Relaxed surfaces of CaLu2O4 (Pnma)

Miller indices refer to the conventional cell with roughly a = 9.7 Å, b = 3.3 Å, c = 11.5 Å. A slab's termination, or an adsorbate's site, needn't be the most stable one. Unless it was free, the lattice is the bulk crystal's, which may come from another functional.

A (302) slab (16 Ca, 32 Lu and 64 O atoms), relaxed in r2SCAN with the first 44 atoms held:
112
Lattice="3.2855 0 0 0 39.6998 0 0 0 26.5352" pbc="T T F"
O 0.821 20.688 11.44
O 0.821 17.733 11.733
Lu 2.464 19.1 11.722
Ca 2.464 22.512 11.684
Lu 2.464 38.938 11.746
Ca 0.821 2.705 11.762
Lu 0.821 5.901 11.828
Lu 0.821 25.777 11.831
Lu 2.464 8.91 11.888
Lu 2.464 28.733 11.885
Ca 2.464 12.105 11.954
Lu 0.821 15.572 11.969
Ca 0.821 31.998 12.031
Lu 0.821 35.411 11.994
O 2.464 36.777 11.983
O 2.464 33.822 12.276
O 0.821 10.244 12.639
O 2.464 6.968 12.97
O 2.464 25.053 12.99
O 0.821 13.634 13.058
O 0.821 27.662 13.091
O 2.464 30.441 13.259
O 0.821 38.88 13.277
O 2.464 1.959 13.444
O 0.821 4.568 13.546
O 2.464 15.987 13.477
O 0.821 22.653 13.565
O 2.464 19.377 13.896
O 0.821 35.499 14.259
Lu 2.464 33.91 14.541
Ca 2.464 37.323 14.504
Lu 2.464 14.049 14.566
Ca 0.821 17.516 14.581
Lu 0.821 20.711 14.647
O 0.821 32.544 14.552
Lu 0.821 0.888 14.65
Lu 2.464 3.844 14.705
Lu 2.464 23.721 14.708
Lu 0.821 10.521 14.813
O 2.464 11.888 14.802
Ca 2.464 26.916 14.773
Lu 0.821 30.382 14.789
Ca 0.821 7.109 14.851
O 2.464 8.933 15.095
O 2.464 12.11 8.003
O 0.821 15.223 8.192
O 0.821 25.398 8.236
O 0.821 32.736 8.159
O 2.464 39.282 8.213
O 2.464 29.326 8.379
O 0.821 5.92 8.661
O 0.821 2.921 8.753
Lu 2.464 4.239 8.89
Lu 2.464 14.107 8.856
Ca 0.821 27.629 8.891
Lu 0.821 0.609 9.049
Lu 0.821 11.193 8.98
O 2.464 22.038 9.013
Lu 0.821 30.682 8.967
Ca 2.464 7.477 9.118
Lu 2.464 24.426 9.085
Lu 2.464 33.623 9.142
Ca 0.821 17.121 9.324
Lu 0.821 20.723 9.274
Ca 2.464 37.212 9.275
O 2.464 19.059 9.394
O 0.821 35.253 9.686
O 2.464 9.891 9.85
O 0.821 12.809 10.328
O 2.464 31.808 10.253
O 0.821 38.442 10.344
O 2.464 15.689 10.496
O 2.464 26.659 10.51
O 2.464 1.218 10.711
O 0.821 23.887 10.664
O 0.821 29.387 10.744
O 0.821 7.816 10.816
O 2.464 4.618 10.992
O 0.821 25.003 15.543
O 2.464 21.805 15.719
O 2.464 0.234 15.791
O 0.821 28.403 15.825
O 2.464 5.734 15.871
O 0.821 2.962 16.025
O 0.821 13.932 16.04
O 2.464 16.812 16.207
O 2.464 30.879 16.191
O 0.821 37.513 16.283
O 0.821 19.73 16.685
O 2.464 34.068 16.85
O 0.821 10.562 17.141
Ca 2.464 12.5 17.211
Lu 2.464 8.898 17.261
Ca 0.821 32.109 17.26
Lu 0.821 5.195 17.45
Ca 0.821 22.144 17.418
Lu 0.821 35.698 17.393
O 0.821 7.583 17.522
Lu 2.464 29.012 17.486
Ca 2.464 1.992 17.645
Lu 2.464 18.428 17.555
Lu 0.821 25.383 17.646
Lu 2.464 38.639 17.569
Lu 0.821 15.514 17.679
O 2.464 26.7 17.782
O 2.464 23.701 17.874
O 0.821 0.295 18.156
O 2.464 4.223 18.299
O 2.464 14.398 18.344
O 0.821 30.039 18.322
O 2.464 36.584 18.376
O 0.821 17.511 18.532
